Relaxed structures from a DFT study of these cases:
- TaCl5 adsorbed on a full inhibitor layer of (dimethylamino)trimethylsilane (bound by SiMe3(NMe2) + H* → SiC3H9* + C2H7N; 2.8 per nm²) on amorphous SiO2 with 4.1 OH per nm²
- the reaction O-[C3H9Si]* + TaCl5 → O-TaCl4* + [C3H9Si]Cl at a full inhibitor layer of (dimethylamino)trimethylsilane (bound by SiMe3(NMe2) + H* → SiC3H9* + C2H7N; 2.8 per nm²) on amorphous SiO2 with 4.1 OH per nm²
- the reaction O-H* + TaCl5 → O-TaCl4* + HCl at a full inhibitor layer of (dimethylamino)trimethylsilane (bound by SiMe3(NMe2) + H* → SiC3H9* + C2H7N; 2.8 per nm²) on amorphous SiO2 with 4.1 OH per nm²
- TaCl5 adsorbed on a full inhibitor layer of (dimethylamino)trimethylsilane (bound by SiMe3(NMe2) + H* → SiC3H9* + C2H7N; 2.8 per nm²), less one molecule per cell, on amorphous SiO2 with 4.1 OH per nm²
- the reaction O-H* + TaCl5 → O-TaCl4* + HCl at a full inhibitor layer of (dimethylamino)trimethylsilane (bound by SiMe3(NMe2) + H* → SiC3H9* + C2H7N; 2.8 per nm²), less one molecule per cell, on amorphous SiO2 with 4.1 OH per nm²
- the reaction O-[C3H9Si]* + TaCl5 → O-TaCl4* + [C3H9Si]Cl at a full inhibitor layer of (dimethylamino)trimethylsilane (bound by SiMe3(NMe2) + H* → SiC3H9* + C2H7N; 2.8 per nm²), less one molecule per cell, on amorphous SiO2 with 4.1 OH per nm²

They can include metastable forms and reference structures, such as a clean host or a free molecule. Learned potentials proposed many of the starting structures, and made any amorphous part.

A slab (C12Cl5H44O60Si33Ta), relaxed in r2SCAN+rVV10 with the first 34 atoms held:
155
Lattice="12.0481 0 0 -0.1842 12.0409 0 0 0 30" pbc="T T F"
H 6.495 8.504 6
H 1.397 2.37 6.221
H 5.891 4.253 6.189
H 11.44 11.547 6.235
O 0.269 11.591 6.618
O 0.771 2.226 6.933
O 8.161 3.645 7.092
H 10.633 4.226 7.212
Si 6.606 3.958 7.436
Si 6.571 8.685 7.449
Si 0.771 0.764 7.654
O 7.192 10.182 7.744
H 2.94 4.14 7.884
Si 9.444 3.98 8.027
O 5.941 2.668 8.148
O 7.549 7.546 8.092
O 5.076 8.57 8.086
O 2.237 0.405 8.21
O 6.488 5.182 8.481
O 9.145 0.083 8.704
O 11.695 0.874 8.784
O 9.067 5.368 8.81
O 3.884 10.753 8.875
O 9.703 2.679 8.951
Si 7.654 6.183 8.968
Si 7.948 10.878 9.001
Si 3.326 0.06 9.346
Si 10.2 1.178 9.301
Si 4.285 9.267 9.312
O 8.806 9.659 9.647
O 2.968 8.441 9.835
O 6.863 11.426 10.101
O 5.329 9.28 10.562
O 2.308 11.819 10.685
Si 3.008 4.297 9.329
O 3.019 5.893 9.455
O 4.471 1.162 9.663
Si 5.357 2.518 9.658
O 4.373 3.743 9.99
O 1.796 3.599 10.151
O 7.299 6.456 10.515
Si 2.854 7.018 10.571
O 6.546 2.643 10.758
O 10.336 1.099 10.909
Si 9.212 9.491 11.214
O 1.413 6.771 11.277
O 10.682 10.048 11.509
O 11.748 3.255 11.582
O 4.145 7.027 11.572
Si 1.317 3.312 11.677
O 9.023 7.971 11.703
Si 7.109 11.479 11.718
O 9.046 3.179 11.77
Si 10.454 2.36 11.937
Si 7.69 7.08 11.94
Si 4.983 8.392 11.91
Si 7.598 2.466 11.974
Si 2.004 0.292 12.131
O 7.894 0.882 12.074
O 8.196 10.37 12.096
O 1.994 1.925 12.217
O 0.314 11.851 12.388
O 6.424 7.963 12.521
O 1.739 4.569 12.643
Si 1.19 6.107 12.75
Si 11.384 10.655 12.835
O 5.905 11.222 12.774
O 4.007 9.235 12.876
O 8.009 5.96 13.042
O 2.759 11.6 13.233
O 10.689 1.854 13.444
O 7.047 2.877 13.442
O 11.741 6.076 13.369
O 0.203 9.401 13.384
O 1.946 7.206 13.696
Si 3.365 10.27 13.941
O 10.328 11.314 13.899
Si 1.136 8.481 14.343
Si 5.92 11.328 14.418
Si 10.186 0.765 14.529
Si 8.338 6.173 14.629
H 4.805 4.637 14.732
H 6.691 7.664 14.725
O 6.065 0.849 14.809
O 8.636 1.156 14.826
Si 7.232 1.961 14.784
H 4.096 3.017 14.79
O 9.734 6.997 14.754
Si 11.262 6.513 14.885
O 2.285 9.487 14.863
O 4.519 10.73 14.953
H 1.933 0.771 15.059
O 7.118 10.534 15.131
O 7.114 7.014 15.297
C 4.359 3.889 15.394
O 8.617 4.817 15.418
O 0.117 7.794 15.393
H 1.427 2.351 15.646
H 7.928 4.202 15.731
H 3.428 4.308 15.789
O 10.931 0.9 15.938
O 11.5 5.317 15.919
C 1.669 1.331 15.958
H -0.153 10.255 15.994
O 6.967 2.907 16.073
H 9.765 9.631 16.093
H 2.561 1.365 16.585
H 8.869 8.262 16.733
Si 0.235 0.53 16.827
Si 5.523 3.449 16.776
Si 7.476 10.285 16.755
C 9.051 9.327 16.859
C 0.233 10.724 16.897
H 5.916 8.383 17.05
H 1.28 10.442 17.002
H 6.344 5.755 17.191
H 4.705 1.168 17.322
H 8.76 0.407 17.358
H 10.177 3.007 17.391
H 5.133 9.922 17.446
H 7.006 0.53 17.517
H 1.468 3.64 17.464
C 6.062 9.354 17.525
Si 11.505 5.108 17.569
H 11.725 10.302 17.736
C 7.675 11.907 17.652
C 5.966 4.932 17.8
H 1.894 5.324 17.779
H 9.515 9.482 17.836
C 4.855 2.102 17.869
H 9.197 4.385 17.883
Cl 2.795 8.063 17.865
C 10.165 3.9 18.019
C 1.175 4.534 18.015
H 11.796 7.534 18.05
H 3.892 2.408 18.288
H 5.074 5.288 18.324
H 10.119 7.037 18.271
C 11.156 6.73 18.42
C 0.009 1.12 18.575
H 6.715 4.684 18.556
H 6.264 9.183 18.586
H 5.528 1.901 18.706
H 0.071 2.197 18.701
H 7.747 11.689 18.723
H 11.09 0.787 18.964
H 10.244 3.588 19.064
H 1.262 4.32 19.083
H 0.788 0.661 19.192
Cl 3.116 11.038 19.206
H 11.32 6.629 19.496
Ta 2.647 8.888 19.959
Cl 0.624 9.604 20.698
Cl 2.201 6.771 20.799
Cl 4.496 8.985 21.277

A slab (C12Cl5H44O60Si33Ta), relaxed in r2SCAN+rVV10 with the first 34 atoms held:
155
Lattice="12.0481 0 0 -0.1842 12.0409 0 0 0 30" pbc="T T F"
H 6.495 8.504 6
H 1.397 2.37 6.221
H 5.891 4.253 6.189
H 11.44 11.547 6.235
O 0.269 11.591 6.618
O 0.771 2.226 6.933
O 8.161 3.645 7.092
H 10.633 4.226 7.212
Si 6.606 3.958 7.436
Si 6.571 8.685 7.449
Si 0.771 0.764 7.654
O 7.192 10.182 7.744
H 2.94 4.14 7.884
Si 9.444 3.98 8.027
O 5.941 2.668 8.148
O 7.549 7.546 8.092
O 5.076 8.57 8.086
O 2.237 0.405 8.21
O 6.488 5.182 8.481
O 9.145 0.083 8.704
O 11.695 0.874 8.784
O 9.067 5.368 8.81
O 3.884 10.753 8.875
O 9.703 2.679 8.951
Si 7.654 6.183 8.968
Si 7.948 10.878 9.001
Si 3.326 0.06 9.346
Si 10.2 1.178 9.301
Si 4.285 9.267 9.312
O 8.806 9.659 9.647
O 2.968 8.441 9.835
O 6.863 11.426 10.101
O 5.329 9.28 10.562
O 2.308 11.819 10.685
Si 3.007 4.298 9.33
O 3.017 5.894 9.457
O 4.471 1.162 9.663
Si 5.357 2.518 9.657
O 4.374 3.743 9.989
O 1.797 3.599 10.153
O 7.3 6.455 10.516
Si 2.853 7.019 10.573
O 6.548 2.643 10.755
O 10.338 1.099 10.909
Si 9.214 9.491 11.213
O 1.413 6.774 11.282
O 10.684 10.05 11.508
O 11.75 3.254 11.583
O 4.145 7.029 11.573
Si 1.319 3.314 11.679
O 9.024 7.971 11.701
Si 7.111 11.479 11.718
O 9.049 3.179 11.764
Si 10.456 2.359 11.937
Si 7.692 7.079 11.94
Si 4.982 8.393 11.911
Si 7.601 2.466 11.968
Si 2.007 0.294 12.131
O 7.896 0.881 12.07
O 8.197 10.37 12.096
O 1.997 1.926 12.218
O 0.318 11.851 12.392
O 6.424 7.962 12.52
O 1.739 4.572 12.645
Si 1.19 6.111 12.756
Si 11.387 10.654 12.835
O 5.908 11.221 12.776
O 4.01 9.235 12.882
O 8.011 5.962 13.045
O 2.767 11.602 13.23
O 10.688 1.853 13.445
O 7.05 2.877 13.437
O 11.74 6.08 13.375
O 0.205 9.399 13.381
O 1.946 7.211 13.701
Si 3.365 10.271 13.945
O 10.328 11.311 13.897
Si 1.136 8.486 14.35
Si 5.916 11.331 14.417
Si 10.186 0.762 14.528
Si 8.335 6.194 14.632
H 4.112 3.013 14.74
H 4.811 4.638 14.677
H 6.665 7.652 14.654
O 6.065 0.851 14.807
O 8.632 1.147 14.82
Si 7.234 1.962 14.779
O 9.734 7.01 14.754
Si 11.261 6.521 14.89
O 2.28 9.499 14.868
O 4.52 10.729 14.958
H 1.914 0.696 15.064
O 7.109 10.529 15.137
C 4.367 3.89 15.341
O 7.109 7.058 15.27
O 8.605 4.849 15.442
O 0.115 7.801 15.396
H 1.441 2.286 15.65
H 7.924 4.217 15.735
H 3.434 4.306 15.73
O 10.922 0.899 15.94
O 11.501 5.329 15.927
C 1.665 1.262 15.963
H 11.779 10.229 16.018
O 6.974 2.912 16.063
H 9.704 9.476 16.116
H 2.56 1.282 16.587
Si 5.521 3.469 16.738
Si 0.214 0.496 16.837
H 8.746 8.191 16.839
Si 7.453 10.272 16.756
C 8.982 9.251 16.902
C 0.145 10.686 16.916
H 5.742 8.457 16.982
H 1.176 10.349 17.021
H 6.361 5.772 17.139
H 4.698 1.198 17.282
H 8.748 0.375 17.363
H 10.188 3.055 17.437
H 1.484 3.614 17.441
H 6.995 0.511 17.532
C 6.013 9.356 17.535
Si 11.554 5.13 17.577
H 5.152 10.028 17.581
C 5.946 4.964 17.744
H 1.95 5.298 17.692
C 7.661 11.882 17.664
C 4.847 2.129 17.833
H 11.625 10.292 17.762
H 9.237 4.456 17.921
H 9.458 9.443 17.867
C 1.227 4.529 17.975
Cl 2.881 8.067 18.003
C 10.197 3.954 18.057
H -0.079 7.53 18.097
H 3.881 2.432 18.247
H 5.035 5.343 18.216
H 10.26 7.126 18.275
C 11.275 6.759 18.438
H 6.653 4.725 18.543
H 6.347 9.063 18.535
C -0.011 1.127 18.571
H 5.514 1.925 18.673
H 0.089 2.204 18.671
H 7.738 11.662 18.733
Cl 3.063 11.177 18.874
H 11.053 0.842 18.952
H 1.349 4.341 19.045
H 10.278 3.65 19.104
H 0.74 0.657 19.214
H 11.409 6.633 19.517
Ta 3.754 9.176 19.821
Cl 4.939 7.267 20.369
Cl 5.419 10.392 20.869
Cl 2.135 8.993 21.353

A slab (C12H44O60Si33), relaxed in r2SCAN+rVV10 with the first 34 atoms held:
149
Lattice="12.0481 0 0 -0.1842 12.0409 0 0 0 27.5" pbc="T T F"
H 6.495 8.504 6
H 1.397 2.37 6.221
H 5.891 4.253 6.189
H 11.44 11.547 6.235
O 0.269 11.591 6.618
O 0.771 2.226 6.933
O 8.161 3.645 7.092
H 10.633 4.226 7.212
Si 6.606 3.958 7.436
Si 6.571 8.685 7.449
Si 0.771 0.764 7.654
O 7.192 10.182 7.743
H 2.94 4.14 7.884
Si 9.444 3.98 8.027
O 5.941 2.668 8.148
O 7.549 7.546 8.092
O 5.076 8.57 8.086
O 2.237 0.405 8.21
O 6.488 5.182 8.481
O 9.145 0.083 8.704
O 11.695 0.874 8.784
O 9.067 5.368 8.81
O 3.884 10.753 8.875
O 9.703 2.679 8.951
Si 7.654 6.183 8.968
Si 7.948 10.878 9
Si 3.326 0.06 9.347
Si 10.2 1.178 9.301
Si 4.285 9.267 9.312
O 8.806 9.659 9.647
O 2.968 8.441 9.835
O 6.863 11.426 10.101
O 5.329 9.28 10.562
O 2.308 11.819 10.685
Si 3.011 4.307 9.331
O 2.997 5.899 9.49
O 4.466 1.167 9.661
Si 5.356 2.518 9.659
O 4.378 3.751 9.987
O 1.798 3.602 10.146
O 7.327 6.459 10.522
Si 2.839 7.033 10.6
O 6.539 2.626 10.769
O 10.354 1.097 10.904
Si 9.2 9.489 11.215
O 1.401 6.791 11.33
O 10.679 10.052 11.468
O 11.752 3.289 11.574
O 4.123 7.051 11.605
O 9.051 3.194 11.719
Si 1.326 3.332 11.672
O 9.035 7.975 11.728
Si 7.114 11.498 11.712
Si 10.458 2.377 11.892
Si 4.995 8.401 11.928
Si 7.611 2.465 11.97
Si 7.704 7.074 11.964
Si 2 0.313 12.124
O 7.943 0.886 12.072
O 8.172 10.363 12.091
O 1.997 1.946 12.212
O 0.297 11.897 12.345
O 6.429 7.937 12.519
O 1.759 4.581 12.647
O 5.871 11.31 12.731
Si 1.21 6.116 12.807
Si 11.38 10.687 12.777
O 4.032 9.274 12.891
O 8.07 5.928 13.022
O 2.736 11.634 13.245
O 0.237 9.46 13.33
O 10.669 1.917 13.419
O 7.096 2.885 13.445
O 11.799 6.003 13.526
O 1.933 7.249 13.739
O 10.276 11.342 13.787
Si 3.38 10.316 13.945
H 10.093 3.875 14.146
Si 1.135 8.56 14.332
Si 5.932 11.387 14.377
Si 10.221 0.771 14.482
Si 8.655 5.639 14.506
H 4.149 2.97 14.653
O 9.342 4.175 14.662
O 6.153 0.889 14.818
Si 7.31 2.021 14.824
H 4.761 4.624 14.785
O 8.71 1.192 14.917
O 9.747 6.8 14.874
O 2.292 9.543 14.872
O 4.528 10.819 14.946
Si 11.334 6.545 15.018
O 7.138 10.531 14.98
C 4.32 3.797 15.348
O 0.069 7.939 15.38
O 7.475 5.659 15.6
H 3.345 4.126 15.716
O 11.166 0.818 15.754
H 7.336 4.768 15.961
H 9.598 8.895 15.975
O 6.961 2.957 16.102
O 11.692 5.512 16.197
H 6.606 7.724 16.195
H 9.845 10.605 16.316
H 1.964 1.912 16.41
Si 7.472 10.028 16.536
C 9.292 9.716 16.621
H 1.525 11.16 16.605
H 0.663 3.073 16.665
Si 5.429 3.293 16.754
C 6.435 8.534 16.904
H 5.375 8.801 16.874
H 4.538 0.983 17.037
C 1.143 2.184 17.079
H 0.051 10.346 17.138
Si 11.99 0.765 17.174
C 0.698 11.209 17.314
H 7.671 0.294 17.496
H 5.88 5.639 17.496
H 2.255 6.5 17.512
H 9.588 9.478 17.644
C 4.764 1.831 17.684
C 7.018 11.378 17.737
H 2.212 4.754 17.768
Si -0.068 5.736 17.83
H 5.938 11.523 17.764
H 6.654 8.146 17.903
H 11.745 8.222 17.936
H 1.574 2.442 18.048
C 5.683 4.678 17.973
C 1.776 5.702 18.085
H 3.84 2.131 18.184
H 10.205 7.401 18.215
H 1.12 11.107 18.318
H 9.999 1.654 18.374
H 10.03 4.382 18.447
C 11.279 7.358 18.41
C 10.731 0.863 18.545
H 5.464 1.506 18.455
H 11.493 3.414 18.621
H 4.78 4.786 18.58
H 10.004 11.956 18.598
H 6.511 4.456 18.651
H 7.335 11.097 18.746
C 11.077 4.408 18.763
H 2.028 5.855 19.138
H 11.194 1.034 19.52
H 11.42 7.443 19.491
H 11.094 4.628 19.833

A slab (C12Cl5H44O60Si33Ta), relaxed in r2SCAN+rVV10 with the first 34 atoms held:
155
Lattice="12.0481 0 0 -0.1842 12.0409 0 0 0 30" pbc="T T F"
H 6.495 8.504 6
H 1.397 2.37 6.221
H 5.891 4.253 6.189
H 11.44 11.547 6.235
O 0.269 11.591 6.618
O 0.771 2.226 6.933
O 8.161 3.645 7.092
H 10.633 4.226 7.212
Si 6.606 3.958 7.436
Si 6.571 8.685 7.449
Si 0.771 0.764 7.654
O 7.192 10.182 7.744
H 2.94 4.14 7.884
Si 9.444 3.98 8.027
O 5.941 2.668 8.148
O 7.549 7.546 8.092
O 5.076 8.57 8.086
O 2.237 0.405 8.21
O 6.488 5.182 8.481
O 9.145 0.083 8.704
O 11.695 0.874 8.784
O 9.067 5.368 8.81
O 3.884 10.753 8.875
O 9.703 2.679 8.951
Si 7.654 6.183 8.968
Si 7.948 10.878 9.001
Si 3.326 0.06 9.346
Si 10.2 1.178 9.301
Si 4.285 9.267 9.312
O 8.806 9.659 9.647
O 2.968 8.441 9.835
O 6.863 11.426 10.101
O 5.329 9.28 10.562
O 2.308 11.819 10.685
Si 3.019 4.315 9.332
O 3.013 5.907 9.494
O 4.471 1.164 9.663
Si 5.36 2.514 9.656
O 4.384 3.746 9.993
O 1.798 3.63 10.147
O 7.344 6.437 10.546
Si 2.833 7.037 10.607
O 6.571 2.619 10.744
O 10.356 1.082 10.9
Si 9.204 9.476 11.217
O 1.397 6.791 11.338
O 10.675 10.051 11.474
O 11.759 3.279 11.573
O 4.117 7.056 11.613
Si 1.329 3.349 11.672
O 9.027 7.96 11.74
Si 7.121 11.479 11.708
O 9.096 3.171 11.765
Si 10.51 2.326 11.923
Si 7.639 2.432 11.94
Si 4.969 8.42 11.926
Si 7.666 7.104 11.99
Si 1.997 0.323 12.117
O 7.971 0.864 12.053
O 8.171 10.342 12.09
O 1.997 1.955 12.183
O 0.286 11.929 12.334
O 6.408 7.997 12.51
O 1.747 4.597 12.657
O 5.888 11.311 12.734
Si 1.209 6.139 12.831
Si 11.391 10.7 12.772
O 4.008 9.302 12.867
O 7.897 6.042 13.18
O 0.331 9.501 13.24
O 2.744 11.648 13.231
H 4.633 2.549 13.344
O 10.732 1.834 13.425
O 7.118 2.877 13.401
H 9.411 4.029 13.378
O 11.818 6.061 13.582
O 1.962 7.273 13.739
O 10.292 11.316 13.815
Si 3.4 10.343 13.946
H 5.42 5.254 14.068
H 3.188 3.098 14.169
C 4.121 2.547 14.306
O 9.482 4.311 14.301
Si 1.172 8.609 14.294
Si 5.992 11.353 14.381
Si 10.235 0.75 14.525
Si 8.703 5.706 14.545
H 3.873 1.526 14.58
O 6.239 0.846 14.844
Si 7.307 2.039 14.8
H 1.143 2.643 14.812
H 3.825 5.446 14.773
O 8.732 1.278 14.916
O 9.755 6.889 14.893
O 2.327 9.562 14.874
O 4.572 10.815 14.931
C 4.871 5.239 15.015
O 7.216 10.511 14.96
Si 11.348 6.657 15.058
O 0.054 8.082 15.323
H 2.08 0.08 15.405
H 11.862 3.467 15.623
H 5.236 6.044 15.645
Si 4.961 3.493 15.66
C 0.732 2.904 15.791
O 11.09 0.727 15.864
O 6.679 3.105 15.918
O 7.803 5.52 15.891
H 9.698 9.111 15.987
H 1.436 3.575 16.279
O 11.706 5.777 16.348
H 6.751 7.807 16.269
C 1.76 0.103 16.446
H 2.531 7.158 16.57
Si 7.526 10.124 16.57
Si 0.369 1.306 16.678
H 9.932 10.705 16.719
H 1.283 11.133 16.737
C 9.335 9.792 16.757
H 2.742 5.43 16.861
C 6.506 8.627 16.947
H 5.437 8.836 16.854
H 2.628 0.377 17.05
H 3.076 2.801 17.038
C 4.143 2.914 17.226
Cl 9.567 3.279 17.16
C 2.332 6.352 17.279
H 4.541 1.916 17.429
H 7.788 0.402 17.466
Ta 7.691 4.569 17.527
H 5.949 11.812 17.514
C 7.002 11.549 17.648
Si 0.535 6.175 17.731
H 9.511 9.323 17.729
H 0.076 8.62 17.808
H 6.691 8.276 17.964
H 4.282 3.518 18.116
Cl 5.725 5.633 18.168
H 2.906 6.571 18.184
C -0.007 1.316 18.494
C -0.042 7.776 18.488
H 0.841 3.878 18.6
H 7.141 11.28 18.698
H 11.713 0.31 18.772
H 11.272 2.011 18.817
Cl 8.882 5.992 18.844
H 10.965 7.742 18.809
C 0.351 4.787 18.946
H 0.902 1.524 19.066
Cl 7.024 2.876 19.054
H 11.355 4.549 19.152
H 0.568 7.97 19.375
H 0.82 5.074 19.891
H 8.506 1.366 20.011
Cl 9.169 0.524 20.733

A slab (C12Cl4H43O60Si33Ta), relaxed in r2SCAN+rVV10 with the first 34 atoms held:
153
Lattice="12.0481 0 0 -0.1842 12.0409 0 0 0 30" pbc="T T F"
H 6.495 8.504 6
H 1.397 2.37 6.221
H 5.891 4.253 6.189
H 11.44 11.547 6.235
O 0.269 11.591 6.618
O 0.771 2.226 6.933
O 8.161 3.645 7.092
H 10.633 4.226 7.212
Si 6.606 3.958 7.436
Si 6.571 8.685 7.449
Si 0.771 0.764 7.654
O 7.192 10.182 7.744
H 2.94 4.14 7.884
Si 9.444 3.98 8.027
O 5.941 2.668 8.148
O 7.549 7.546 8.092
O 5.076 8.57 8.086
O 2.237 0.405 8.21
O 6.488 5.182 8.481
O 9.145 0.083 8.704
O 11.695 0.874 8.784
O 9.067 5.368 8.81
O 3.884 10.753 8.875
O 9.703 2.679 8.951
Si 7.654 6.183 8.968
Si 7.948 10.878 9.001
Si 3.326 0.06 9.346
Si 10.2 1.178 9.301
Si 4.285 9.267 9.312
O 8.806 9.659 9.647
O 2.968 8.441 9.835
O 6.863 11.426 10.101
O 5.329 9.28 10.562
O 2.308 11.819 10.685
Si 3.021 4.315 9.333
O 3.017 5.907 9.493
O 4.471 1.164 9.663
Si 5.36 2.513 9.656
O 4.385 3.745 9.994
O 1.799 3.631 10.148
O 7.343 6.438 10.545
Si 2.835 7.036 10.606
O 6.572 2.616 10.743
O 10.359 1.083 10.9
Si 9.205 9.474 11.216
O 1.399 6.789 11.336
O 10.678 10.045 11.467
O 11.76 3.281 11.574
O 4.118 7.058 11.614
Si 1.33 3.35 11.673
O 9.026 7.959 11.741
Si 7.123 11.478 11.708
O 9.097 3.17 11.763
Si 10.513 2.327 11.923
Si 7.64 2.43 11.938
Si 4.969 8.422 11.926
Si 7.664 7.104 11.99
Si 1.997 0.322 12.117
O 7.974 0.862 12.051
O 8.174 10.343 12.089
O 1.996 1.954 12.184
O 0.286 11.927 12.328
O 6.408 8 12.51
O 1.751 4.595 12.659
O 5.891 11.311 12.737
Si 1.213 6.138 12.829
Si 11.392 10.696 12.765
O 4.006 9.305 12.866
O 7.892 6.043 13.18
O 0.332 9.499 13.237
O 2.739 11.651 13.238
O 10.739 1.832 13.424
H 4.636 2.543 13.353
O 7.116 2.871 13.398
H 9.395 4.04 13.356
O 11.821 6.059 13.576
O 1.964 7.273 13.738
O 10.289 11.311 13.803
Si 3.399 10.344 13.947
H 5.43 5.256 14.08
H 3.193 3.096 14.176
C 4.125 2.543 14.314
O 9.475 4.309 14.282
Si 1.173 8.607 14.292
Si 5.993 11.351 14.385
Si 10.237 0.743 14.517
Si 8.697 5.701 14.546
H 3.875 1.523 14.59
Si 7.312 2.037 14.799
H 3.829 5.437 14.775
O 6.244 0.842 14.852
O 8.737 1.275 14.913
H 1.19 2.599 14.868
O 9.759 6.877 14.896
O 2.324 9.564 14.875
O 4.571 10.815 14.932
C 4.875 5.236 15.024
O 7.215 10.507 14.965
Si 11.352 6.65 15.054
O 0.056 8.077 15.32
H 2.121 0.07 15.507
H 11.886 3.439 15.623
Si 4.972 3.49 15.666
H 5.232 6.041 15.658
C 0.744 2.872 15.829
O 11.094 0.7 15.855
O 6.689 3.104 15.915
O 7.795 5.523 15.888
H 9.686 9.091 15.861
H 1.435 3.541 16.336
O 11.726 5.768 16.338
H 6.716 7.826 16.323
C 1.752 0.083 16.532
H 2.549 7.13 16.558
Si 7.566 10.124 16.565
Si 0.345 1.279 16.709
C 9.369 9.732 16.682
H 9.99 10.629 16.676
H 1.273 11.108 16.802
H 2.761 5.405 16.866
H 5.446 8.905 16.914
C 6.51 8.665 16.99
H 3.095 2.819 17.072
Cl 9.609 3.337 17.105
H 2.587 0.365 17.176
C 4.168 2.907 17.238
C 2.35 6.33 17.275
H 7.949 0.405 17.433
H 4.549 1.897 17.416
Ta 7.706 4.569 17.536
H 9.564 9.197 17.615
H 6.097 11.875 17.575
Si 0.552 6.158 17.722
C 7.144 11.574 17.654
H 0.103 8.603 17.806
H 6.704 8.324 18.009
H 4.342 3.494 18.132
Cl 5.741 5.645 18.177
H 2.923 6.558 18.178
C 11.937 1.283 18.511
C -0.016 7.759 18.485
H 0.832 3.855 18.596
H 7.326 11.312 18.7
H 11.602 0.272 18.763
H 11.147 1.976 18.79
H 10.993 7.727 18.809
C 0.357 4.773 18.94
Cl 8.894 6 18.854
Cl 7.097 2.867 19.025
H 0.765 1.494 19.128
H 11.358 4.551 19.149
H 0.598 7.949 19.369
H 0.833 5.057 19.882

A slab (C12Cl5H44O60Si33Ta), relaxed in r2SCAN+rVV10 with the first 34 atoms held:
155
Lattice="12.0481 0 0 -0.1842 12.0409 0 0 0 30" pbc="T T F"
H 6.495 8.504 6
H 1.397 2.37 6.221
H 5.891 4.253 6.189
H 11.44 11.547 6.235
O 0.269 11.591 6.618
O 0.771 2.226 6.933
O 8.161 3.645 7.092
H 10.633 4.226 7.212
Si 6.606 3.958 7.436
Si 6.571 8.685 7.449
Si 0.771 0.764 7.654
O 7.192 10.182 7.744
H 2.94 4.14 7.884
Si 9.444 3.98 8.027
O 5.941 2.668 8.148
O 7.549 7.546 8.092
O 5.076 8.57 8.086
O 2.237 0.405 8.21
O 6.488 5.182 8.481
O 9.145 0.083 8.704
O 11.695 0.874 8.784
O 9.067 5.368 8.81
O 3.884 10.753 8.875
O 9.703 2.679 8.951
Si 7.654 6.183 8.968
Si 7.948 10.878 9.001
Si 3.326 0.06 9.346
Si 10.2 1.178 9.301
Si 4.285 9.267 9.312
O 8.806 9.659 9.647
O 2.968 8.441 9.835
O 6.863 11.426 10.101
O 5.329 9.28 10.562
O 2.308 11.819 10.685
Si 3.023 4.316 9.33
O 3.028 5.905 9.51
O 4.477 1.162 9.668
Si 5.37 2.515 9.672
O 4.379 3.74 9.995
O 1.787 3.632 10.126
O 7.299 6.465 10.512
Si 2.833 7.042 10.612
O 6.542 2.643 10.815
O 10.327 1.069 10.901
Si 9.198 9.47 11.21
O 1.381 6.803 11.314
O 10.679 10.018 11.441
O 11.736 3.255 11.537
Si 1.3 3.344 11.641
O 4.096 7.078 11.643
O 9.02 7.957 11.719
Si 7.109 11.465 11.725
O 9.088 3.153 11.814
Si 10.494 2.307 11.927
Si 4.971 8.432 11.942
Si 7.626 2.431 12.008
Si 7.672 7.081 11.954
Si 1.944 0.34 12.081
O 7.933 0.856 12.057
O 8.192 10.351 12.102
O 1.989 1.967 12.174
O 0.234 11.93 12.216
O 6.413 7.965 12.51
O 1.69 4.591 12.634
Si 11.436 10.655 12.71
Si 1.142 6.127 12.783
O 5.916 11.255 12.8
O 4.002 9.334 12.878
O 8.016 5.918 12.998
O 0.391 9.458 13.14
O 2.602 11.649 13.237
O 10.774 1.814 13.429
O 7.213 2.813 13.529
O 11.713 6.057 13.461
H 4.614 2.826 13.687
H 9.453 3.832 13.722
H 3.929 4.456 13.674
O 1.905 7.201 13.753
Si 3.292 10.356 13.922
O 10.43 11.239 13.85
C 4.452 3.719 14.29
Si 1.122 8.553 14.266
Si 10.369 0.681 14.525
Si 8.568 5.673 14.503
Si 5.875 11.327 14.455
H 5.414 4.155 14.563
O 9.39 4.27 14.577
H 1.182 3.055 14.826
H 5.604 7.425 14.78
O 6.27 0.817 14.878
O 8.821 1.017 14.863
Si 7.462 1.89 14.864
O 9.657 6.821 14.92
O 2.256 9.526 14.862
O 4.365 10.986 14.91
H 2.037 1.505 14.97
Si 11.255 6.59 14.963
O -0.058 8.035 15.232
O 6.784 10.267 15.244
O 7.27 5.733 15.435
C 1.851 2.462 15.456
H 4.131 8.157 15.467
C 5.162 7.869 15.668
O 11.259 0.802 15.847
Si 3.404 3.409 15.768
O 7.303 2.787 16.216
H 2.271 5.49 16.157
O 11.736 5.645 16.172
H 1.664 11.389 16.229
H 10.764 9.682 16.27
H 1.319 2.267 16.386
H 7.258 5.512 16.373
H 5.133 7.08 16.423
Si 6.16 9.237 16.438
H 8.377 8.172 16.629
C 3.075 4.969 16.687
H 3.945 5.618 16.696
H 9.402 10.628 16.862
Cl 4.441 2.078 17.141
C 10.444 10.362 17.059
C 1.242 11.584 17.213
Si 11.457 11.908 17.182
C 7.615 8.522 17.325
H 4.943 11.178 17.495
H 4.022 9.69 17.578
H 1.976 0.377 17.654
H 2.756 4.793 17.712
H 1.986 7.232 17.697
C 5.03 10.105 17.659
Si 11.851 5.981 17.817
H 0.597 8.322 17.759
H 1.446 10.704 17.83
H 7.288 7.671 17.928
Cl 7.524 0.415 17.98
H 0.596 3.638 17.95
H 8.071 9.245 18.002
H 10.469 9.819 18.007
Ta 6.961 2.673 18.082
H 9.374 5.896 18.052
C 0.999 7.38 18.136
H 9.969 7.553 18.067
Cl 6.156 4.892 18.193
C 10.181 6.539 18.408
C 0.34 4.412 18.674
H 5.38 9.959 18.684
C 11.204 0.744 18.756
H 11.631 1.745 18.814
H 10.127 0.815 18.904
Cl 8.972 3.304 18.892
H 1.132 7.486 19.218
H 11.59 4.024 19.307
H 1.209 4.578 19.314
H 10.137 6.542 19.501
H 11.617 0.165 19.588
Cl 5.853 2.216 20.077
